Relaxed structures from a DFT study of CHNC(CH3)NC adsorbed on Al/Co-terminated CoAl(110)

They can include metastable forms and reference structures, such as a clean host or a free molecule. Learned potentials proposed many of the starting structures, and made any amorphous part.

A slab (Al32C4Co32H4N2), relaxed in rev-vdW-DF2 with the first 32 atoms held:
74
Lattice="9.8332 0 0 -3.2777 9.2708 0 0 0 25" pbc="T T F"
Al 0 0 6
Co 2.458 0 6
Al 4.917 0 6
Co 7.375 0 6
Co -0.819 2.318 6
Al 1.639 2.318 6
Co 4.097 2.318 6
Al 6.555 2.318 6
Al -1.639 4.635 6
Co 0.819 4.635 6
Al 3.278 4.635 6
Co 5.736 4.635 6
Co -2.458 6.953 6
Al 0 6.953 6
Co 2.458 6.953 6
Al 4.917 6.953 6
Co 0.819 1.159 8.007
Al 3.278 1.159 8.007
Co 5.736 1.159 8.007
Al 8.194 1.159 8.007
Al 0 3.477 8.007
Co 2.458 3.477 8.007
Al 4.917 3.477 8.007
Co 7.375 3.477 8.007
Co -0.819 5.794 8.007
Al 1.639 5.794 8.007
Co 4.097 5.794 8.007
Al 6.555 5.794 8.007
Al -1.639 8.112 8.007
Co 0.819 8.112 8.007
Al 3.278 8.112 8.007
Co 5.736 8.112 8.007
Al 0.006 0.008 10.025
Co 2.446 0.018 10.02
Co -0.798 2.312 10.02
Al 1.637 2.315 9.998
Co 4.077 2.329 10.007
Al 6.548 2.319 10.004
Co 0.837 4.62 10.007
Al 3.285 4.646 10.013
Co 5.731 4.636 10.004
Al 8.188 4.642 10.009
Al 0.004 6.947 10.004
Co 2.461 6.948 10.004
Al 4.906 6.938 10.03
Co 7.347 6.971 10.004
Al 1.648 9.267 10.009
Co 4.123 9.25 10.005
Co 5.74 1.16 11.919
Co 7.356 3.48 11.937
Co -0.819 5.798 11.919
Co 0.83 8.095 11.937
Co 2.408 3.405 12.004
Co 4.08 5.769 11.96
Co 5.77 8.16 12.048
Al 3.355 1.112 12.124
Co 0.838 1.185 12.12
Al 8.131 1.2 12.075
Al -0.07 3.534 12.124
Al 4.906 3.456 12.147
Al 1.623 5.777 12.147
Al 6.561 5.792 12.122
Al -1.579 8.066 12.075
Al 3.274 8.116 12.122
C 1.753 2.476 13.366
N 0.349 0.489 13.845
C 6.123 8.652 13.779
N 1.575 2.221 14.655
H 5.81 8.204 14.739
C 0.828 1.161 14.94
C 0.537 0.733 16.337
H 9.285 0.701 16.522
H -2.345 8.994 16.529
H 0.999 1.437 17.036

A slab (Al32C4Co32H4N2), relaxed in rev-vdW-DF2 with the first 32 atoms held:
74
Lattice="9.8332 0 0 -3.2777 9.2708 0 0 0 25" pbc="T T F"
Al 0 0 6
Co 2.458 0 6
Al 4.917 0 6
Co 7.375 0 6
Co -0.819 2.318 6
Al 1.639 2.318 6
Co 4.097 2.318 6
Al 6.555 2.318 6
Al -1.639 4.635 6
Co 0.819 4.635 6
Al 3.278 4.635 6
Co 5.736 4.635 6
Co -2.458 6.953 6
Al 0 6.953 6
Co 2.458 6.953 6
Al 4.917 6.953 6
Co 0.819 1.159 8.007
Al 3.278 1.159 8.007
Co 5.736 1.159 8.007
Al 8.194 1.159 8.007
Al 0 3.477 8.007
Co 2.458 3.477 8.007
Al 4.917 3.477 8.007
Co 7.375 3.477 8.007
Co -0.819 5.794 8.007
Al 1.639 5.794 8.007
Co 4.097 5.794 8.007
Al 6.555 5.794 8.007
Al -1.639 8.112 8.007
Co 0.819 8.112 8.007
Al 3.278 8.112 8.007
Co 5.736 8.112 8.007
Co 2.438 0.011 10.007
Al 4.909 0.001 10.004
Co -0.802 2.302 10.007
Al 1.646 2.328 10.014
Co 4.092 2.318 10.004
Al 6.549 2.324 10.01
Al -1.635 4.629 10.004
Co 0.822 4.63 10.004
Al 3.267 4.62 10.03
Co 5.708 4.653 10.004
Al 0.009 6.949 10.009
Co 2.484 6.933 10.004
Al 4.922 6.961 10.025
Co 7.363 6.972 10.02
Co 4.118 9.265 10.02
Al 6.554 9.268 9.998
Co 5.717 1.162 11.937
Co 7.375 3.48 11.919
Co -0.809 5.777 11.937
Co 0.824 8.114 11.919
Co 0.768 1.087 12.004
Co 2.441 3.452 11.96
Co 4.13 5.842 12.048
Al 3.267 1.139 12.147
Al 8.124 1.216 12.124
Al -0.015 3.459 12.148
Al 4.923 3.474 12.122
Al 6.615 5.748 12.075
Al 1.635 5.799 12.122
Al -1.561 8.065 12.124
Co 5.756 8.137 12.12
Al 3.215 8.153 12.075
C 0.117 0.155 13.366
C 4.479 6.337 13.779
N 5.265 7.442 13.845
H 4.16 5.894 14.739
N 6.494 9.172 14.655
C 5.743 8.114 14.94
C 5.445 7.689 16.336
H 5.813 6.668 16.525
H 4.36 7.687 16.524
H 5.928 8.378 17.037

A slab (Al32C4Co32H4N2), relaxed in rev-vdW-DF2 with the first 32 atoms held:
74
Lattice="9.8332 0 0 -3.2777 9.2708 0 0 0 25" pbc="T T F"
Al 0 0 6
Co 2.458 0 6
Al 4.917 0 6
Co 7.375 0 6
Co -0.819 2.318 6
Al 1.639 2.318 6
Co 4.097 2.318 6
Al 6.555 2.318 6
Al -1.639 4.635 6
Co 0.819 4.635 6
Al 3.278 4.635 6
Co 5.736 4.635 6
Co -2.458 6.953 6
Al 0 6.953 6
Co 2.458 6.953 6
Al 4.917 6.953 6
Co 0.819 1.159 8.007
Al 3.278 1.159 8.007
Co 5.736 1.159 8.007
Al 8.194 1.159 8.007
Al 0 3.477 8.007
Co 2.458 3.477 8.007
Al 4.917 3.477 8.007
Co 7.375 3.477 8.007
Co -0.819 5.794 8.007
Al 1.639 5.794 8.007
Co 4.097 5.794 8.007
Al 6.555 5.794 8.007
Al -1.639 8.112 8.007
Co 0.819 8.112 8.007
Al 3.278 8.112 8.007
Co 5.736 8.112 8.007
Al -0.003 0.005 10.009
Co 7.377 0.004 10.016
Al 1.628 2.326 10.027
Co 4.1 2.317 10.012
Al 6.562 2.318 10.018
Co 9.011 2.318 10.002
Co 0.818 4.638 10.002
Al 3.272 4.636 10.009
Co 5.731 4.631 9.995
Al 8.184 4.643 10.01
Al 0.002 6.947 10.018
Al 4.922 6.949 10.03
Co -2.456 6.959 9.995
Co 2.455 6.95 10.016
Co -0.818 9.268 10.012
Al 1.661 9.255 9.984
Co 7.36 3.487 11.943
Co 4.075 5.738 11.945
Co -0.834 5.805 11.943
Co 5.781 8.152 11.945
Co 5.712 1.05 12.01
Co 0.771 1.248 12.044
Al 3.286 1.152 11.969
Co 2.358 3.492 12.045
Co 0.914 8.17 12.01
Al -0.071 3.527 12.099
Al 4.93 3.457 12.106
Al 6.535 5.809 12.129
Al 3.372 8.045 12.146
Al -1.616 8.106 12.106
Al 8.178 1.171 12.174
Al 1.622 5.806 12.174
C 4.78 0.097 13.322
C 1.564 2.369 13.524
N 2.686 1.578 13.728
H 1.053 2.73 14.434
N 4.411 0.357 14.546
C 3.343 1.113 14.822
C 2.914 1.42 16.214
H 1.877 1.088 16.384
H 2.944 2.506 16.398
H 3.574 0.918 16.93

A slab (Al32C4Co32H4N2), relaxed in rev-vdW-DF2 with the first 32 atoms held:
74
Lattice="9.8332 0 0 -3.2777 9.2708 0 0 0 25" pbc="T T F"
Al 0 0 6
Co 2.458 0 6
Al 4.917 0 6
Co 7.375 0 6
Co -0.819 2.318 6
Al 1.639 2.318 6
Co 4.097 2.318 6
Al 6.555 2.318 6
Al -1.639 4.635 6
Co 0.819 4.635 6
Al 3.278 4.635 6
Co 5.736 4.635 6
Co -2.458 6.953 6
Al 0 6.953 6
Co 2.458 6.953 6
Al 4.917 6.953 6
Co 0.819 1.159 8.007
Al 3.278 1.159 8.007
Co 5.736 1.159 8.007
Al 8.194 1.159 8.007
Al 0 3.477 8.007
Co 2.458 3.477 8.007
Al 4.917 3.477 8.007
Co 7.375 3.477 8.007
Co -0.819 5.794 8.007
Al 1.639 5.794 8.007
Co 4.097 5.794 8.007
Al 6.555 5.794 8.007
Al -1.639 8.112 8.007
Co 0.819 8.112 8.007
Al 3.278 8.112 8.007
Co 5.736 8.112 8.007
Co -0.791 2.304 10.02
Al 1.652 2.333 10.001
Co 4.11 2.322 9.979
Al 6.564 2.315 10.011
Co 0.817 4.638 9.995
Al 3.289 4.637 10.02
Co 5.744 4.635 9.997
Al 8.19 4.622 10.002
Co -2.449 6.947 10.015
Al 4.912 6.947 9.999
Al -0.008 6.955 10.017
Co 2.442 6.963 10.02
Co -0.838 9.268 10.033
Al 1.64 9.262 10.033
Co 4.088 9.267 10.002
Al 6.535 9.265 10.02
Co 2.472 3.478 11.943
Co 7.381 3.467 11.931
Co 4.138 5.815 11.946
Co 5.679 8.066 11.928
Co 0.836 1.225 12.041
Al 3.366 1.187 11.988
Co 5.764 1.175 11.951
Co -0.743 5.783 12.001
Al 8.196 1.15 12.122
Al -0.013 3.509 12.118
Al 4.933 3.497 12.145
Al 1.727 5.747 12.099
Al 6.594 5.78 12.149
Co 0.78 8.005 12.059
Al -1.765 8.139 12.114
Al 3.249 8.112 12.166
C 0.023 6.696 13.492
C 1.599 1.073 13.563
N -0.563 7.958 13.671
H 0.566 6.311 14.373
N 2.186 0.703 14.629
C -0.501 8.774 14.764
H 1.27 8.199 15.807
C 0.202 8.388 16.013
H -0.216 7.461 16.438
H 0.118 9.193 16.751

A slab (Al32C4Co32H4N2), relaxed in rev-vdW-DF2 with the first 32 atoms held:
74
Lattice="9.8332 0 0 -3.2777 9.2708 0 0 0 25" pbc="T T F"
Al 0 0 6
Co 2.458 0 6
Al 4.917 0 6
Co 7.375 0 6
Co -0.819 2.318 6
Al 1.639 2.318 6
Co 4.097 2.318 6
Al 6.555 2.318 6
Al -1.639 4.635 6
Co 0.819 4.635 6
Al 3.278 4.635 6
Co 5.736 4.635 6
Co -2.458 6.953 6
Al 0 6.953 6
Co 2.458 6.953 6
Al 4.917 6.953 6
Co 0.819 1.159 8.007
Al 3.278 1.159 8.007
Co 5.736 1.159 8.007
Al 8.194 1.159 8.007
Al 0 3.477 8.007
Co 2.458 3.477 8.007
Al 4.917 3.477 8.007
Co 7.375 3.477 8.007
Co -0.819 5.794 8.007
Al 1.639 5.794 8.007
Co 4.097 5.794 8.007
Al 6.555 5.794 8.007
Al -1.639 8.112 8.007
Co 0.819 8.112 8.007
Al 3.278 8.112 8.007
Co 5.736 8.112 8.007
Co -0.819 2.327 9.998
Al 1.611 2.342 10.011
Co 4.107 2.323 10
Al 6.581 2.319 10.011
Al -1.634 4.649 9.998
Co 0.834 4.647 10.039
Al 3.282 4.633 10.025
Co 5.728 4.633 10.011
Al 4.921 6.948 10.034
Co 2.455 6.953 10.024
Co 7.373 6.955 10.007
Co -0.832 9.259 9.972
Al 1.636 9.251 9.992
Co 4.089 9.269 9.999
Al 6.541 9.267 9.992
Al -0.006 6.971 10.064
Co 0.734 1.126 11.92
Co 5.723 1.052 11.95
Al 3.095 1.219 11.901
Co 7.436 3.532 11.927
Co 5.761 8.147 11.943
Co -0.878 5.774 11.966
Al 8.153 1.181 12.146
Al 5.071 3.387 12.09
Co 2.47 3.587 12.061
Co 3.985 5.72 12.056
Al 1.525 5.907 12.134
Al 3.357 8.052 12.129
Co 0.892 8.347 12.133
Al 0.023 3.475 12.166
Al 6.485 5.805 12.156
Al -1.626 8.102 12.158
C 4.589 0.596 13.304
C 3.369 4.67 13.542
N 3.817 3.338 13.588
N 4.176 1.174 14.413
H 2.881 5.034 14.461
C 3.815 2.42 14.644
C 3.463 2.882 16.014
H 2.419 3.24 16.045
H 4.104 3.725 16.319
H 3.577 2.058 16.725
